Relaxed structures from a DFT study of one Pd atom on free-standing monolayer GaS with one S vacancy in the upper face

They can include metastable forms and reference structures, such as a clean host or a free molecule. Learned potentials proposed many of the starting structures, and made any amorphous part.

A slab (Ga32PdS31), relaxed in r2SCAN+rVV10:
64
Lattice="14.3082 0 0 -7.1541 12.3913 0 0 0 19" pbc="T T F"
S 7.124 12.375 7.043
S 1.758 3.092 7.099
S 5.336 3.082 7.122
S 8.912 3.082 7.123
S 12.489 3.09 7.102
S -0.031 6.182 7.115
S 3.548 6.179 7.127
S 7.124 6.179 7.123
S 10.699 6.179 7.128
S -1.817 9.276 7.115
S 1.756 9.276 7.116
S 5.328 9.273 7.102
S 8.92 9.273 7.102
S -3.598 12.37 7.099
S -0.03 12.377 7.127
S 3.54 12.37 7.102
Ga 1.748 1.011 8.139
Ga 12.501 1.01 8.145
Ga 7.124 10.323 8.145
Ga 5.33 1.016 8.193
Ga 8.919 1.016 8.194
Ga -0.03 4.115 8.184
Ga 3.543 4.11 8.193
Ga 7.124 4.114 8.196
Ga 10.704 4.109 8.194
Ga -1.817 7.213 8.192
Ga 1.756 7.213 8.192
Ga 5.338 7.218 8.194
Ga 8.91 7.217 8.194
Ga -3.607 10.31 8.184
Ga -0.03 10.308 8.192
Ga 3.546 10.309 8.186
Ga 1.686 0.975 10.577
Ga 5.324 1.016 10.632
Ga 8.926 1.016 10.633
Ga 12.568 0.971 10.585
Ga -0.03 4.109 10.624
Ga 3.541 4.105 10.632
Ga 7.124 4.115 10.635
Ga 10.708 4.104 10.633
Ga -1.817 7.213 10.63
Ga 1.756 7.213 10.63
Ga 5.342 7.224 10.633
Ga 8.907 7.223 10.633
Ga -3.612 10.313 10.624
Ga -0.03 10.307 10.63
Ga 3.551 10.313 10.626
Ga 7.124 10.401 10.585
S 1.744 3.049 11.687
S 12.505 3.05 11.688
S 5.333 3.08 11.707
S 8.915 3.08 11.708
S -0.03 6.174 11.702
S 3.548 6.179 11.698
S 7.124 6.183 11.708
S 10.7 6.179 11.699
S -1.823 9.28 11.702
S 1.762 9.28 11.703
S 5.356 9.307 11.689
S 8.892 9.307 11.688
S -3.642 12.379 11.687
S -0.03 12.376 11.698
S 3.583 12.378 11.689
Pd 7.133 12.38 11.957

A slab (Ga32PdS31), relaxed in r2SCAN+rVV10:
64
Lattice="14.3082 0 0 -7.1541 12.3913 0 0 0 19" pbc="T T F"
Pd -0.723 1.438 6.743
S -6.672 11.962 6.848
S 3.667 0 7.609
S 7.145 0 7.649
S 10.653 0.002 7.638
S 1.768 3.138 7.591
S 5.359 3.101 7.618
S -1.853 3.257 7.638
S -0.008 6.236 7.605
S 3.56 6.206 7.63
S 7.137 6.189 7.643
S 8.969 9.196 7.648
S -1.783 9.274 7.601
S 1.759 9.297 7.61
S 5.305 9.285 7.59
S 8.891 3.092 7.658
S 10.701 6.191 7.661
Ga 1.643 0.915 8.354
Ga 7.151 10.403 8.466
Ga 5.373 1.049 8.717
Ga 8.899 1.028 8.744
Ga 12.408 1.057 8.742
Ga 3.569 4.13 8.677
Ga 7.108 4.137 8.73
Ga -0.005 4.192 8.69
Ga -1.801 7.23 8.708
Ga 1.771 7.246 8.697
Ga 5.35 7.239 8.693
Ga -3.564 10.312 8.657
Ga -0.021 10.317 8.704
Ga 3.532 10.322 8.691
Ga 10.624 4.157 8.751
Ga 8.919 7.195 8.751
Ga 1.547 0.922 10.869
Ga 7.101 10.592 10.96
Ga 5.32 1.051 11.143
Ga -0.026 4.141 11.113
Ga 3.555 4.103 11.111
Ga 1.76 7.234 11.137
Ga 5.363 7.251 11.129
Ga -3.603 10.325 11.081
Ga -0.031 10.322 11.148
Ga 3.545 10.33 11.121
Ga 12.815 0.826 11.161
Ga 8.956 1.033 11.178
Ga 7.123 4.132 11.177
Ga 10.724 4.091 11.186
Ga -1.81 7.232 11.152
Ga 8.891 7.244 11.173
S 3.396 0.029 12.055
S 1.723 2.961 12.056
S 12.56 2.988 12.149
S 5.417 9.389 12.106
S 8.829 9.415 12.095
S 10.82 -0.001 12.172
S 5.323 3.098 12.245
S -0.019 6.188 12.224
S 3.553 6.19 12.188
S 10.711 6.196 12.23
S -1.836 9.306 12.217
S 1.77 9.297 12.222
S -0.034 12.388 12.223
S 8.92 3.093 12.257
S 7.115 6.206 12.252

A slab (Ga32PdS31), relaxed in r2SCAN+rVV10:
64
Lattice="14.3082 0 0 -7.1541 12.3913 0 0 0 19" pbc="T T F"
Pd -0.003 3.259 6.561
S -0.003 0.018 7.643
S 1.942 3.031 7.825
S 12.361 3.031 7.825
S 5.403 3.08 7.82
S 8.9 3.08 7.82
S -0.003 6.233 7.818
S 3.588 6.192 7.838
S 7.151 6.18 7.848
S 10.714 6.192 7.838
S -1.788 9.274 7.809
S 1.782 9.274 7.809
S 5.359 9.286 7.818
S 8.944 9.286 7.818
S -3.556 12.34 7.806
S 3.551 12.34 7.807
S -0.003 12.369 7.856
Ga 1.772 0.956 8.828
Ga 12.531 0.956 8.828
Ga -0.003 4.132 8.836
Ga 7.151 10.387 8.817
Ga 5.353 1.018 8.902
Ga 8.95 1.018 8.902
Ga 3.648 4.132 8.909
Ga 7.151 4.112 8.925
Ga 10.655 4.132 8.91
Ga -1.796 7.226 8.902
Ga 1.791 7.226 8.902
Ga 5.374 7.234 8.911
Ga 8.929 7.235 8.911
Ga -3.562 10.295 8.896
Ga -0.003 10.291 8.902
Ga 3.557 10.295 8.896
Ga 1.57 0.865 11.278
Ga 12.731 0.866 11.278
Ga 5.318 1.018 11.342
Ga 8.984 1.018 11.342
Ga -0.003 4.083 11.27
Ga 3.575 4.085 11.343
Ga 10.727 4.085 11.344
Ga -1.798 7.212 11.337
Ga 1.792 7.212 11.337
Ga 5.385 7.252 11.35
Ga 8.917 7.252 11.35
Ga -3.582 10.306 11.332
Ga -0.003 10.294 11.342
Ga 3.576 10.306 11.332
Ga 7.152 10.581 11.28
Ga 7.151 4.112 11.366
S 1.738 2.979 12.322
S 12.565 2.979 12.323
S 5.356 3.07 12.439
S 8.946 3.07 12.439
S -0.003 6.14 12.369
S 3.58 6.179 12.406
S 7.151 6.192 12.43
S 10.722 6.179 12.406
S -1.798 9.273 12.424
S 1.792 9.273 12.424
S 5.428 9.373 12.367
S 8.875 9.373 12.367
S -3.685 12.376 12.373
S -0.003 12.374 12.386
S 3.679 12.376 12.373

A slab (Ga32PdS31), relaxed in r2SCAN+rVV10:
64
Lattice="14.3082 0 0 -7.1541 12.3913 0 0 0 19" pbc="T T F"
Pd 4.353 10.775 6.568
S 7.136 12.382 7.636
S 3.583 0.001 7.811
S 7.147 0.014 7.83
S 10.706 0.177 7.816
S -1.758 3.145 7.801
S 1.791 3.105 7.811
S 5.377 3.106 7.841
S 8.935 3.142 7.814
S -3.56 6.207 7.849
S 0.013 6.209 7.802
S 3.585 6.184 7.83
S 7.188 6.169 7.814
S 5.506 9.185 7.816
S -5.311 9.299 7.801
S -1.771 9.3 7.801
S 1.756 9.276 7.811
Ga 1.733 1.002 8.809
Ga 12.589 1.058 8.821
Ga 3.576 10.327 8.827
Ga 7.21 10.375 8.822
Ga 5.352 1.039 8.904
Ga 8.899 1.096 8.903
Ga 3.575 4.117 8.904
Ga 7.168 4.14 8.919
Ga 10.746 4.129 8.895
Ga 0.016 4.162 8.889
Ga -1.761 7.246 8.895
Ga 1.79 7.225 8.894
Ga 5.398 7.161 8.903
Ga 8.948 7.244 8.895
Ga -3.543 10.326 8.889
Ga -0.003 10.331 8.894
Ga 1.565 0.905 11.273
Ga 12.77 0.93 11.271
Ga 5.331 1.041 11.342
Ga 8.979 1.057 11.337
Ga 0.017 4.14 11.325
Ga 3.566 4.099 11.342
Ga 10.764 4.1 11.335
Ga -1.762 7.245 11.335
Ga 1.804 7.231 11.329
Ga 5.403 7.25 11.337
Ga 8.931 7.275 11.335
Ga -3.562 10.338 11.325
Ga 0.009 10.34 11.329
Ga 3.619 10.351 11.261
Ga 7.189 10.597 11.271
Ga 7.167 4.139 11.36
S 10.855 0.018 12.315
S 5.443 9.394 12.315
S 3.473 0.017 12.36
S 7.163 0.013 12.399
S -1.725 3.015 12.365
S 1.75 3.001 12.36
S 5.366 3.1 12.424
S 8.968 3.106 12.432
S -3.564 6.205 12.379
S 0.019 6.201 12.417
S 3.592 6.199 12.399
S 7.173 6.215 12.432
S -1.776 9.309 12.417
S 1.837 9.322 12.358
S -5.407 9.392 12.365

A slab (Ga32PdS31), relaxed in r2SCAN+rVV10:
64
Lattice="14.3082 0 0 -7.1541 12.3913 0 0 0 19" pbc="T T F"
S 3.545 12.361 6.642
S 0.008 0.014 7.148
S -1.778 3.136 7.268
S 1.791 3.124 7.32
S 8.959 3.107 7.334
S 0.011 6.226 7.348
S -5.353 9.297 7.34
S -1.775 9.316 7.342
S 5.364 9.298 7.328
S 3.576 0.015 7.351
S 7.174 0.025 7.406
S 5.371 3.103 7.353
S -3.571 6.206 7.372
S 3.583 6.206 7.351
S 7.159 6.188 7.367
S 1.799 9.319 7.352
Ga 12.371 0.946 8.07
Ga 9.177 0.95 8.207
Ga 3.591 10.551 8.223
Ga 1.726 1.038 8.345
Ga 7.148 10.405 8.283
Ga 5.362 1.049 8.439
Ga -0.006 4.141 8.396
Ga 3.576 4.135 8.416
Ga 7.171 4.107 8.43
Ga 10.756 4.11 8.407
Ga 5.366 7.242 8.417
Ga 8.943 7.235 8.426
Ga -1.778 7.254 8.421
Ga 1.805 7.26 8.421
Ga -3.565 10.337 8.411
Ga 0.017 10.338 8.429
Pd 10.878 0.102 9.834
Ga 7.143 10.405 10.744
Ga 1.513 0.978 10.791
Ga 10.782 4.059 10.844
Ga -0.005 4.152 10.834
Ga 5.381 7.219 10.849
Ga -3.594 10.343 10.845
Ga 5.282 1.05 10.871
Ga 3.559 4.109 10.855
Ga 7.156 4.109 10.868
Ga 1.797 7.239 10.854
Ga 8.938 7.232 10.861
Ga -1.788 7.253 10.858
Ga -0.001 10.334 10.861
Ga 12.911 0.848 11.009
Ga 3.592 10.375 11.021
Ga 9.04 1.013 11.087
S 3.404 0.025 11.876
S 7.114 0.013 11.929
S -1.712 3.039 11.91
S 1.744 3.046 11.886
S -3.566 6.178 11.904
S 0.005 6.212 11.922
S 3.579 6.195 11.927
S 7.157 6.186 11.934
S -1.807 9.321 11.941
S 5.442 9.321 11.908
S 8.886 9.359 11.894
S 5.348 3.103 11.952
S 8.959 3.128 11.977
S 1.786 9.296 11.958
S 3.779 12.378 12.358

A slab (Ga32PdS31), relaxed in r2SCAN+rVV10:
64
Lattice="14.3082 0 0 -7.1541 12.3913 0 0 0 19" pbc="T T F"
S -6.531 12.169 6.835
Pd 5.555 12.259 6.753
S 3.679 0.007 7.637
S 1.765 3.135 7.577
S 5.362 3.096 7.632
S 8.922 3.125 7.649
S 12.478 3.146 7.625
S -0.019 6.199 7.598
S 3.558 6.184 7.617
S 7.148 6.179 7.606
S 10.726 6.185 7.637
S 8.987 9.196 7.596
S -1.769 9.28 7.589
S 1.748 9.259 7.595
S 5.32 9.267 7.581
S 3.402 12.344 7.614
S 7.147 0.011 7.653
Ga 7.184 10.493 8.339
Ga 1.726 0.979 8.456
Ga -3.559 10.303 8.645
Ga 5.384 1.05 8.741
Ga 8.871 1.093 8.745
Ga 12.435 1.102 8.734
Ga 3.559 4.119 8.682
Ga 7.124 4.146 8.72
Ga -0.02 4.151 8.68
Ga 10.713 4.153 8.733
Ga -1.791 7.233 8.692
Ga 1.763 7.213 8.685
Ga 5.361 7.211 8.666
Ga 8.931 7.194 8.706
Ga -0.009 10.316 8.696
Ga 3.52 10.283 8.676
Ga 1.526 0.927 10.948
Ga 7.13 10.558 10.854
Ga -0.02 4.138 11.11
Ga 3.555 4.101 11.117
Ga -1.801 7.239 11.136
Ga 1.769 7.23 11.126
Ga 5.377 7.238 11.1
Ga 8.903 7.238 11.132
Ga -3.59 10.33 11.069
Ga -0.015 10.323 11.14
Ga 3.555 10.325 11.1
Ga 12.846 0.864 11.154
Ga 8.977 1.038 11.179
Ga 5.324 1.05 11.163
Ga 7.135 4.136 11.166
Ga 10.737 4.101 11.167
S 5.45 9.396 12.044
S 8.827 9.414 12.046
S 3.412 0.018 12.083
S 1.73 2.986 12.095
S 3.694 12.389 12.143
S 12.564 3.005 12.163
S 5.335 3.106 12.242
S 8.936 3.101 12.247
S -0.014 6.191 12.21
S 3.568 6.198 12.178
S 7.132 6.212 12.234
S 10.716 6.208 12.211
S -1.824 9.31 12.206
S 1.787 9.295 12.211
S -0.011 12.389 12.219

A slab (Ga32PdS31), relaxed in r2SCAN+rVV10:
64
Lattice="14.3082 0 0 -7.1541 12.3913 0 0 0 19" pbc="T T F"
S -0.002 0.002 6.781
S 7.153 0.006 7.621
S -1.785 3.106 7.566
S 1.783 3.106 7.564
S 5.364 3.098 7.596
S 8.941 3.098 7.596
S -0.002 6.19 7.609
S 3.581 6.193 7.622
S 7.153 6.195 7.596
S 10.724 6.193 7.622
S -5.358 9.294 7.562
S -1.795 9.296 7.609
S 1.791 9.295 7.609
S 5.355 9.294 7.563
S -3.574 12.383 7.563
S 3.571 12.383 7.567
Ga 1.568 0.905 8.348
Ga 12.739 0.905 8.348
Ga 7.154 10.581 8.347
Ga 5.338 1.036 8.667
Ga 8.966 1.036 8.668
Ga -0.001 4.106 8.661
Ga 3.566 4.106 8.668
Ga 7.152 4.13 8.668
Ga 10.739 4.107 8.668
Ga -1.787 7.23 8.674
Ga 1.784 7.229 8.674
Ga 5.38 7.25 8.667
Ga 8.925 7.25 8.667
Ga -3.601 10.338 8.66
Ga -0.002 10.323 8.673
Ga 3.597 10.336 8.661
Pd 0 0 10.095
Ga 5.363 1.046 11.105
Ga 8.941 1.046 11.105
Ga -0.001 4.108 11.103
Ga 3.587 4.124 11.105
Ga 7.152 4.13 11.107
Ga 10.718 4.124 11.105
Ga -1.786 7.232 11.107
Ga 1.782 7.232 11.108
Ga 5.376 7.222 11.105
Ga 8.929 7.223 11.105
Ga -3.602 10.339 11.102
Ga -0.002 10.321 11.107
Ga 3.597 10.338 11.103
Ga 1.743 1.01 11.265
Ga 12.563 1.008 11.262
Ga 7.152 10.379 11.269
S 3.589 0.006 12.215
S 7.152 0.006 12.169
S 10.716 0.006 12.214
S 1.799 3.109 12.217
S 5.369 3.101 12.191
S 8.936 3.101 12.192
S 12.507 3.108 12.215
S -0.002 6.185 12.178
S 3.58 6.193 12.169
S 7.153 6.19 12.191
S 10.725 6.194 12.169
S -1.802 9.301 12.177
S 1.797 9.3 12.178
S 5.36 9.278 12.219
S 8.944 9.279 12.218
